Relaxed structures: Cmme Pb2OClF(111) on P-3m1 CaCd2As2(0001)

2 cells of Pb2OClF(111) on 6 of CaCd2As2(0001), with [11-2] along [11-20]; the film is strained by −1.5% and −4.0% in the plane and +2.9% along its normal. The learned potential PET-MAD placed the film on the substrate, for up to three pairs of terminations. DFT then relaxed up to 6 Å on each side of the interface, with the rest of the substrate held and the rest of the film rigid, and the same atoms of each slab alone.

The interface (48 As, 24 Ca, 48 Cd, 20 Cl, 20 F, 20 O and 40 Pb atoms), relaxed in r2SCAN+rVV10:
220
Lattice="-8.7953 0 0 2.1988 -11.4255 0 0 0 60.48" pbc="T T F"
Cd -4.399 -10.154 6.721
Cd -0.002 -10.154 6.721
Cd -6.598 -6.346 6.721
Cd -2.201 -6.346 6.721
Cd -4.399 -2.537 6.721
Cd -0.002 -2.537 6.721
As -6.601 -8.885 7.29
As -2.203 -8.885 7.29
As -4.402 -5.077 7.29
As -0.005 -5.077 7.29
As -6.601 -1.268 7.29
As -2.203 -1.268 7.29
Ca -6.595 -11.421 9.094
Ca -2.197 -11.421 9.094
Ca -4.396 -7.612 9.094
Ca 0.002 -7.612 9.094
Ca -6.594 -3.804 9.094
Ca -2.197 -3.804 9.094
As -4.398 -10.156 10.776
As -0.001 -10.156 10.776
As -6.597 -6.347 10.776
As -2.2 -6.347 10.776
As -4.398 -2.539 10.776
As -0.001 -2.539 10.776
Cd -6.597 -8.886 11.687
Cd -2.199 -8.886 11.687
Cd -4.398 -5.078 11.687
Cd 0 -5.078 11.687
Cd -6.596 -1.27 11.687
Cd -2.199 -1.27 11.687
Cd -4.398 -10.156 13.594
Cd 0 -10.156 13.594
Cd -6.597 -6.348 13.594
Cd -2.199 -6.348 13.594
Cd -4.398 -2.539 13.594
Cd 0 -2.539 13.594
As -6.597 -8.886 14.531
As -2.199 -8.886 14.531
As -4.398 -5.078 14.531
As 0 -5.078 14.531
As -6.596 -1.27 14.531
As -2.199 -1.27 14.531
Ca -4.398 -7.617 16.218
Ca 0 -7.617 16.218
Ca -6.596 -3.808 16.218
Ca -2.199 -3.808 16.218
Ca -4.398 0 16.218
Ca 0 0 16.218
As -4.398 -10.156 17.905
As 0 -10.156 17.905
As -6.597 -6.348 17.905
As -2.199 -6.348 17.905
As -4.398 -2.539 17.905
As 0 -2.539 17.905
Cd -6.597 -8.886 18.842
Cd -2.199 -8.886 18.842
Cd -4.398 -5.078 18.842
Cd 0 -5.078 18.842
Cd -6.596 -1.27 18.842
Cd -2.199 -1.27 18.842
Cd -4.398 -10.156 20.749
Cd 0 -10.156 20.749
Cd -6.597 -6.348 20.749
Cd -2.199 -6.348 20.749
Cd -4.398 -2.539 20.749
Cd 0 -2.539 20.749
As -6.597 -8.886 21.686
As -2.199 -8.886 21.686
As -4.398 -5.078 21.686
As 0 -5.078 21.686
As -6.596 -1.27 21.686
As -2.199 -1.27 21.686
Ca -4.398 -7.617 23.373
Ca 0 -7.617 23.373
Ca -6.596 -3.808 23.373
Ca -2.199 -3.808 23.373
Ca -4.398 0 23.373
Ca 0 0 23.373
As -4.398 -10.156 25.06
As 0 -10.156 25.06
As -6.597 -6.348 25.06
As -2.199 -6.348 25.06
As -4.398 -2.539 25.06
As 0 -2.539 25.06
Cd -6.597 -8.886 25.997
Cd -2.199 -8.886 25.997
Cd -4.398 -5.078 25.997
Cd 0 -5.078 25.997
Cd -6.596 -1.27 25.997
Cd -2.199 -1.27 25.997
Cd -4.398 -10.156 27.904
Cd 0 -10.156 27.904
Cd -6.597 -6.348 27.904
Cd -2.199 -6.348 27.904
Cd -4.398 -2.539 27.904
Cd 0 -2.539 27.904
As -6.605 -8.89 28.814
As -2.191 -8.884 28.815
As 0.001 -5.086 28.824
As -6.599 -1.276 28.821
As -2.191 -1.282 28.821
As -4.398 -5.072 28.857
Ca -2.165 -11.418 30.472
Ca -4.412 -7.641 30.461
Ca -6.692 -3.786 30.545
Ca -0.017 -0.007 30.519
Ca 0.017 -7.616 30.552
Ca -2.101 -3.809 30.555
As -4.417 -10.13 32.047
As -4.375 -2.539 32.197
As 0.011 -10.159 32.305
As -2.134 -6.341 32.296
As -6.721 -6.347 32.384
As 0.068 -2.543 32.499
Cd -4.46 -5.128 32.598
Cd -2.295 -8.955 32.977
Cd -6.472 -8.886 33.044
Cd -2.222 -1.288 32.958
Cd -6.438 -1.116 32.969
Cd 0.026 -5.024 33.528
Pb -8.566 -0.358 35.225
Pb 0.032 -8.255 35.299
Pb -2.835 -5.87 35.315
O -6.335 -0.867 35.304
F -6.432 -9.205 35.405
Pb -5.741 -3.13 35.365
O -0.589 -5.996 35.536
F -3.282 -3.504 35.63
Cl -2.823 -8.79 35.768
Cl -0.352 -11.347 36.603
Cl 0.236 -2.849 36.627
Cl -5.867 -5.772 36.808
Pb -5.531 -0.168 37.323
F -5.77 -11.055 37.418
O -5.118 -2.404 37.437
O 0.449 -8.041 37.499
F -2.329 -5.262 37.647
Pb 0.058 -5.737 37.769
Pb -6.197 -8.663 37.974
Pb -2.935 -2.871 37.963
Pb -0.795 -9.356 39.016
Pb -6.306 -3.583 39.078
Pb -3.743 -6.41 39.314
Pb -0.436 -0.735 39.309
O 1.365 -9.865 39.517
O -4.135 -4.148 39.542
F -6.799 -1.229 39.511
F -1.3 -7.004 39.557
Cl -6.601 -6.588 40.352
Cl -3.327 -0.813 40.355
Cl -3.999 -9.339 40.634
Cl -0.701 -3.626 40.634
F -0.477 -8.893 41.478
O -3.189 -6.021 41.479
F -5.974 -3.18 41.478
O -8.686 -0.308 41.479
Pb -6.877 -9.484 41.753
Pb -3.579 -3.771 41.753
Pb -1.015 -6.551 42.004
Pb -6.512 -0.839 42.004
Pb -4.431 -7.296 42.971
Pb -1.133 -1.583 42.971
Pb -1.872 -10.07 43.228
Pb -7.369 -4.357 43.228
F 0.521 -10.669 43.5
O -2.258 -7.819 43.501
F -4.976 -4.956 43.5
O -7.755 -2.106 43.501
Cl -4.738 -10.217 44.352
Cl -1.439 -4.504 44.352
Cl 1.151 -7.298 44.601
Cl -4.346 -1.585 44.601
O -1.337 -9.693 45.446
F -4.122 -6.851 45.445
O -6.834 -3.98 45.446
F -0.824 -1.139 45.445
Pb -1.727 -7.443 45.72
Pb -7.224 -1.73 45.72
Pb 0.837 -10.223 45.971
Pb -4.66 -4.51 45.971
Pb -2.579 -10.967 46.938
Pb 0.719 -5.254 46.938
Pb -5.517 -8.029 47.195
Pb -2.219 -2.316 47.195
F -3.124 -8.627 47.467
O -5.902 -5.778 47.468
F 0.175 -2.915 47.467
O -2.604 -0.065 47.468
Cl 0.413 -8.176 48.319
Cl -5.084 -2.463 48.319
Cl -5.792 -10.969 48.568
Cl -2.494 -5.256 48.568
F -2.284 -10.554 49.438
O -4.975 -7.652 49.428
F -7.782 -4.841 49.438
O -1.677 -1.939 49.428
Pb 0.158 -11.076 49.642
Pb -5.339 -5.363 49.642
Pb -2.795 -8.179 49.904
Pb -8.292 -2.466 49.904
Pb -6.181 -8.892 51.018
Pb -2.882 -3.179 51.018
Pb -0.331 -6 51.372
Pb -5.828 -0.287 51.372
O -4.014 -9.421 51.505
F -6.617 -6.483 51.525
O -0.715 -3.708 51.505
F -3.318 -0.77 51.525
Cl -3.249 -6.134 52.268
Cl 0.049 -0.421 52.268
Cl -0.628 -8.972 52.562
Cl -6.125 -3.26 52.562
O -2.906 -11.202 53.439
F -5.831 -8.278 53.377
O 0.392 -5.489 53.439
F -2.532 -2.565 53.377
Pb -3.422 -8.996 53.616
Pb -0.124 -3.283 53.616
Pb -6.278 -5.927 53.728
Pb -2.979 -0.215 53.728

The strained slab of Cmme Pb2OClF(111) alone (20 Cl, 20 F, 20 O and 40 Pb atoms), relaxed in r2SCAN+rVV10:
100
Lattice="-8.7953 0 0 2.1988 -11.4255 0 0 0 32" pbc="T T F"
Pb -2.806 -5.854 6.764
Pb -8.302 -0.142 6.766
Pb -0.169 -8.488 6.881
Pb -5.666 -2.776 6.88
F -6.537 -9.235 7.129
O -0.685 -6.287 7.066
F -3.238 -3.522 7.129
O -6.18 -0.575 7.066
Cl -2.932 -8.523 7.92
Cl 0.366 -2.811 7.92
Cl -0.328 -11.353 8.218
Cl -5.826 -5.64 8.219
F -5.771 -11.034 8.968
O 0.428 -8.077 8.977
F -2.472 -5.322 8.966
O -5.069 -2.364 8.976
Pb 0.032 -5.79 9.124
Pb -5.465 -0.078 9.123
Pb -6.205 -8.622 9.467
Pb -2.906 -2.909 9.467
Pb -0.795 -9.328 10.574
Pb -6.292 -3.615 10.574
Pb -3.752 -6.427 10.838
Pb -0.453 -0.715 10.839
F -1.308 -6.954 11.046
F -6.805 -1.24 11.046
O 1.382 -9.855 11.054
O -4.116 -4.141 11.054
Cl -6.613 -6.542 11.886
Cl -3.315 -0.83 11.886
Cl -3.993 -9.329 12.164
Cl -0.695 -3.617 12.164
F -0.471 -8.883 13.007
O -3.183 -6.012 13.009
F -5.968 -3.17 13.007
O -8.68 -0.299 13.009
Pb -6.871 -9.475 13.282
Pb -3.573 -3.762 13.282
Pb -1.009 -6.542 13.534
Pb -6.506 -0.829 13.534
Pb -4.425 -7.286 14.501
Pb -1.127 -1.573 14.501
Pb -1.866 -10.061 14.757
Pb -7.363 -4.348 14.757
F 0.527 -10.659 15.03
O -2.252 -7.809 15.031
F -4.97 -4.946 15.03
O -7.749 -2.097 15.031
Cl -4.732 -10.207 15.882
Cl -1.433 -4.495 15.882
Cl 1.157 -7.288 16.131
Cl -4.34 -1.575 16.131
O -1.331 -9.683 16.976
F -4.116 -6.842 16.974
O -6.828 -3.97 16.976
F -0.818 -1.129 16.974
Pb -1.72 -7.434 17.249
Pb -7.218 -1.721 17.249
Pb 0.843 -10.213 17.501
Pb -4.654 -4.5 17.501
Pb -2.573 -10.957 18.468
Pb 0.725 -5.245 18.468
Pb -5.511 -8.019 18.724
Pb -2.213 -2.307 18.724
F -3.118 -8.618 18.997
O -5.896 -5.768 18.998
F 0.181 -2.905 18.997
O -2.598 -0.055 18.998
Cl 0.419 -8.166 19.849
Cl -5.078 -2.453 19.849
Cl -5.786 -10.96 20.098
Cl -2.488 -5.247 20.098
F -2.278 -10.544 20.968
O -4.969 -7.643 20.958
F -7.776 -4.832 20.968
O -1.671 -1.93 20.958
Pb 0.164 -11.067 21.171
Pb -5.333 -5.354 21.171
Pb -2.789 -8.17 21.434
Pb -8.286 -2.457 21.434
Pb -6.175 -8.882 22.548
Pb -2.876 -3.169 22.548
Pb -0.325 -5.99 22.902
Pb -5.822 -0.277 22.902
O -4.008 -9.411 23.035
O -0.709 -3.698 23.035
F -6.611 -6.474 23.055
F -3.312 -0.761 23.055
Cl -3.243 -6.124 23.798
Cl 0.055 -0.412 23.798
Cl -0.622 -8.963 24.091
Cl -6.119 -3.25 24.091
F -5.825 -8.268 24.906
F -2.526 -2.555 24.906
O -2.9 -11.193 24.968
O 0.398 -5.48 24.968
Pb -3.417 -8.987 25.145
Pb -0.118 -3.274 25.145
Pb -6.272 -5.918 25.258
Pb -2.973 -0.205 25.258

The interface (48 As, 24 Ca, 48 Cd, 20 Cl, 20 F, 20 O and 40 Pb atoms), relaxed in r2SCAN+rVV10:
220
Lattice="-8.7953 0 0 2.1988 -11.4255 0 0 0 60.48" pbc="T T F"
Cd -4.399 -10.154 6.553
Cd -0.002 -10.154 6.553
Cd -6.598 -6.346 6.553
Cd -2.201 -6.346 6.553
Cd -4.399 -2.537 6.553
Cd -0.002 -2.537 6.553
As -6.601 -8.885 7.123
As -2.203 -8.885 7.123
As -4.402 -5.077 7.123
As -0.005 -5.077 7.123
As -6.601 -1.268 7.123
As -2.203 -1.268 7.123
Ca -6.595 -11.421 8.927
Ca -2.197 -11.421 8.927
Ca -4.396 -7.612 8.927
Ca 0.002 -7.612 8.927
Ca -6.594 -3.804 8.927
Ca -2.197 -3.804 8.927
As -4.398 -10.156 10.608
As -0.001 -10.156 10.608
As -6.597 -6.347 10.608
As -2.2 -6.347 10.608
As -4.398 -2.539 10.608
As -0.001 -2.539 10.608
Cd -6.597 -8.886 11.52
Cd -2.199 -8.886 11.52
Cd -4.398 -5.078 11.52
Cd 0 -5.078 11.52
Cd -6.596 -1.27 11.52
Cd -2.199 -1.27 11.52
Cd -4.398 -10.156 13.426
Cd 0 -10.156 13.426
Cd -6.597 -6.348 13.426
Cd -2.199 -6.348 13.426
Cd -4.398 -2.539 13.426
Cd 0 -2.539 13.426
As -6.597 -8.886 14.364
As -2.199 -8.886 14.364
As -4.398 -5.078 14.364
As 0 -5.078 14.364
As -6.596 -1.27 14.364
As -2.199 -1.27 14.364
Ca -4.398 -7.617 16.051
Ca 0 -7.617 16.051
Ca -6.596 -3.808 16.051
Ca -2.199 -3.808 16.051
Ca -4.398 0 16.051
Ca 0 0 16.051
As -4.398 -10.156 17.737
As 0 -10.156 17.737
As -6.597 -6.348 17.737
As -2.199 -6.348 17.737
As -4.398 -2.539 17.737
As 0 -2.539 17.737
Cd -6.597 -8.886 18.675
Cd -2.199 -8.886 18.675
Cd -4.398 -5.078 18.675
Cd 0 -5.078 18.675
Cd -6.596 -1.27 18.675
Cd -2.199 -1.27 18.675
Cd -4.398 -10.156 20.581
Cd 0 -10.156 20.581
Cd -6.597 -6.348 20.581
Cd -2.199 -6.348 20.581
Cd -4.398 -2.539 20.581
Cd 0 -2.539 20.581
As -6.597 -8.886 21.519
As -2.199 -8.886 21.519
As -4.398 -5.078 21.519
As 0 -5.078 21.519
As -6.596 -1.27 21.519
As -2.199 -1.27 21.519
Ca -4.398 -7.617 23.206
Ca 0 -7.617 23.206
Ca -6.596 -3.808 23.206
Ca -2.199 -3.808 23.206
Ca -4.398 0 23.206
Ca 0 0 23.206
As -4.398 -10.156 24.892
As 0 -10.156 24.892
As -6.597 -6.348 24.892
As -2.199 -6.348 24.892
As -4.398 -2.539 24.892
As 0 -2.539 24.892
Cd -6.597 -8.886 25.83
Cd -2.199 -8.886 25.83
Cd -4.398 -5.078 25.83
Cd 0 -5.078 25.83
Cd -6.596 -1.27 25.83
Cd -2.199 -1.27 25.83
Cd -4.398 -10.156 27.736
Cd 0 -10.156 27.736
Cd -6.597 -6.348 27.736
Cd -2.199 -6.348 27.736
Cd -4.398 -2.539 27.736
Cd 0 -2.539 27.736
As -2.187 -1.282 28.645
As -6.591 -8.893 28.654
As -2.206 -8.884 28.664
As -4.412 -5.071 28.669
As 0.006 -5.069 28.67
As -6.601 -1.285 28.667
Ca 0.031 -7.571 30.302
Ca -8.735 -0.029 30.341
Ca -4.425 -0.035 30.301
Ca -4.448 -7.591 30.359
Ca -6.639 -3.795 30.442
Ca -2.196 -3.821 30.36
As 0.042 -10.21 31.779
As -4.393 -2.474 32.022
As -2.306 -6.311 32.059
As -4.413 -10.145 32.246
As -6.608 -6.354 32.237
As 0.019 -2.593 32.448
Cd -2.096 -8.868 32.493
Cd -2.185 -1.245 32.655
Cd -6.729 -8.927 32.784
Cd -4.422 -4.962 32.849
Cd -0.104 -5.272 32.965
Cd -6.509 -1.282 33.13
Cl -1.134 -9.179 34.944
Cl -6.272 -3.596 34.968
F -6.545 -8.96 35.116
Pb -4.108 -9.579 35.222
O -5.857 -0.361 35.246
O -0.189 -5.67 35.303
F -2.893 -3.241 35.378
Pb -6.898 -6.463 35.701
Pb -0.569 -3.49 35.666
Pb -3.714 -0.879 35.702
Pb -1.459 -7.016 36.782
Pb -6.936 -1.483 36.968
Pb 1.041 -9.954 37.11
Pb -4.272 -4.275 37.173
F -5.281 -10.5 37.301
O 0.658 -7.667 37.302
O -4.73 -1.993 37.381
F -1.788 -4.63 37.456
Cl -1.798 -10.156 38.145
Cl -7.186 -4.38 38.241
Cl -4.672 -7.179 38.494
Cl -1.337 -1.441 38.479
O 1.646 -9.53 39.291
F -1.152 -6.695 39.29
F -6.576 -0.977 39.331
O -3.771 -3.813 39.368
Pb 1.239 -7.268 39.52
Pb -4.179 -1.561 39.604
Pb -4.968 -10.034 39.801
Pb -1.602 -4.34 39.906
Pb 0.455 -10.803 40.827
Pb -5.042 -5.091 40.827
Pb -2.483 -7.865 41.083
Pb -7.98 -2.153 41.083
O -6.167 -11.327 41.356
F -0.09 -8.464 41.356
O -2.869 -5.614 41.356
F -5.587 -2.751 41.356
Cl -5.349 -8.012 42.208
Cl -2.05 -2.299 42.208
Cl -2.758 -10.806 42.457
Cl 0.54 -5.093 42.457
F 0.764 -10.359 43.3
O -1.948 -7.488 43.302
F -4.733 -4.647 43.3
O -7.445 -1.775 43.302
Pb -5.636 -10.951 43.575
Pb -2.338 -5.238 43.575
Pb 0.226 -8.018 43.827
Pb -5.271 -2.305 43.827
Pb -3.19 -8.762 44.794
Pb 0.108 -3.05 44.794
Pb -6.128 -5.824 45.05
Pb -2.83 -0.111 45.05
O -1.017 -9.286 45.324
F -3.735 -6.423 45.323
O -6.514 -3.573 45.324
F -0.437 -0.71 45.323
Cl -0.198 -5.971 46.175
Cl -5.695 -0.258 46.175
Cl -6.403 -8.764 46.424
Cl -3.105 -3.051 46.424
O -0.096 -11.159 47.269
F -2.881 -8.318 47.267
O -5.593 -5.447 47.269
F 0.417 -2.605 47.267
Pb -0.485 -8.91 47.542
Pb -5.983 -3.197 47.542
Pb -3.419 -5.977 47.794
Pb -0.121 -0.264 47.794
Pb -6.819 -6.732 48.766
Pb -3.521 -1.019 48.766
Pb -4.247 -9.493 49.071
Pb -0.949 -3.78 49.071
F -1.861 -10.075 49.306
O -4.641 -7.239 49.314
F -7.358 -4.362 49.306
O -1.342 -1.526 49.314
Cl 1.669 -9.625 50.165
Cl -3.828 -3.912 50.165
Cl -1.186 -6.689 50.523
Cl -6.683 -0.977 50.523
F -6.601 -6.39 51.195
F -3.303 -0.677 51.195
O -3.742 -9.105 51.3
O -0.444 -3.393 51.3
Pb -4.162 -6.871 51.599
Pb -0.863 -1.158 51.599
Pb -1.598 -9.655 51.868
Pb -7.095 -3.942 51.868
Pb 0.86 -7.42 52.844
Pb -4.638 -1.708 52.844
Pb -4.884 -10.349 52.856
Pb -1.586 -4.636 52.856
O -2.796 -11.023 53.193
F -5.599 -7.93 53.229
O 0.502 -5.31 53.193
F -2.301 -2.217 53.229
Cl -2.042 -7.647 53.915
Cl -7.539 -1.934 53.915

The strained slab of Cmme Pb2OClF(111) alone (20 Cl, 20 F, 20 O and 40 Pb atoms), relaxed in r2SCAN+rVV10:
100
Lattice="-8.7953 0 0 2.1988 -11.4255 0 0 0 33.6" pbc="T T F"
Cl -0.904 -9.122 7.233
Cl -6.4 -3.409 7.232
F -6.169 -8.856 7.901
O -0.198 -5.746 7.934
F -2.871 -3.144 7.902
O -5.694 -0.034 7.934
Pb -3.848 -9.352 8.285
Pb -6.91 -6.415 8.267
Pb -0.549 -3.639 8.284
Pb -3.611 -0.702 8.268
Pb -1.38 -7.119 9.255
Pb -6.877 -1.406 9.255
Pb 1.189 -9.896 9.531
Pb -4.308 -4.184 9.531
O 0.761 -7.662 9.828
O -4.736 -1.95 9.828
F -5.158 -10.383 9.93
F -1.86 -4.67 9.928
Cl -1.777 -10.1 10.597
Cl -7.274 -4.389 10.597
Cl -4.658 -7.159 10.951
Cl -1.36 -1.446 10.951
O 1.669 -9.535 11.806
F -1.117 -6.707 11.803
O -3.828 -3.822 11.806
F -6.614 -0.994 11.804
Pb 1.265 -7.292 12.062
Pb -4.232 -1.579 12.062
Pb -4.952 -10.053 12.364
Pb -1.654 -4.34 12.363
Pb 0.442 -10.808 13.312
Pb -5.055 -5.095 13.312
Pb -2.495 -7.87 13.569
Pb -7.993 -2.157 13.569
O -6.179 -11.331 13.842
F -0.102 -8.468 13.841
O -2.881 -5.618 13.842
F -5.599 -2.755 13.841
Cl -5.361 -8.016 14.693
Cl -2.063 -2.304 14.693
Cl -2.771 -10.81 14.942
Cl 0.528 -5.097 14.942
F 0.752 -10.364 15.786
O -1.96 -7.492 15.787
F -4.746 -4.651 15.786
O -7.458 -1.779 15.787
Pb -5.648 -10.955 16.061
Pb -2.35 -5.242 16.061
Pb 0.213 -8.022 16.312
Pb -5.284 -2.309 16.312
Pb -3.202 -8.767 17.279
Pb 0.096 -3.054 17.279
Pb -6.14 -5.828 17.536
Pb -2.842 -0.116 17.536
O -1.029 -9.29 17.809
F -3.747 -6.427 17.808
O -6.526 -3.577 17.809
F -0.449 -0.714 17.808
Cl -0.211 -5.975 18.661
Cl -5.708 -0.262 18.661
Cl -6.415 -8.768 18.909
Cl -3.117 -3.056 18.909
O -0.108 -11.164 19.754
F -2.893 -8.322 19.753
O -5.605 -5.451 19.754
F 0.405 -2.61 19.753
Pb -0.498 -8.914 20.028
Pb -5.995 -3.201 20.028
Pb -3.431 -5.981 20.279
Pb -0.133 -0.268 20.279
Pb -6.831 -6.736 21.252
Pb -3.533 -1.023 21.252
Pb -4.26 -9.497 21.557
Pb -0.961 -3.784 21.557
F -1.873 -10.079 21.792
O -4.653 -7.243 21.8
F -7.37 -4.367 21.792
O -1.355 -1.53 21.8
Cl 1.657 -9.629 22.65
Cl -3.84 -3.916 22.65
Cl -1.198 -6.694 23.009
Cl -6.696 -0.981 23.009
F -6.613 -6.394 23.68
F -3.315 -0.681 23.68
O -3.754 -9.11 23.785
O -0.456 -3.397 23.785
Pb -4.174 -6.875 24.085
Pb -0.876 -1.162 24.085
Pb -1.61 -9.659 24.353
Pb -7.107 -3.946 24.353
Pb -4.896 -10.353 25.342
Pb 0.847 -7.425 25.33
Pb -1.598 -4.64 25.342
Pb -4.65 -1.712 25.33
O -2.808 -11.027 25.679
F -5.612 -7.934 25.715
O 0.49 -5.314 25.679
F -2.313 -2.221 25.715
Cl -2.054 -7.651 26.4
Cl -7.551 -1.939 26.4
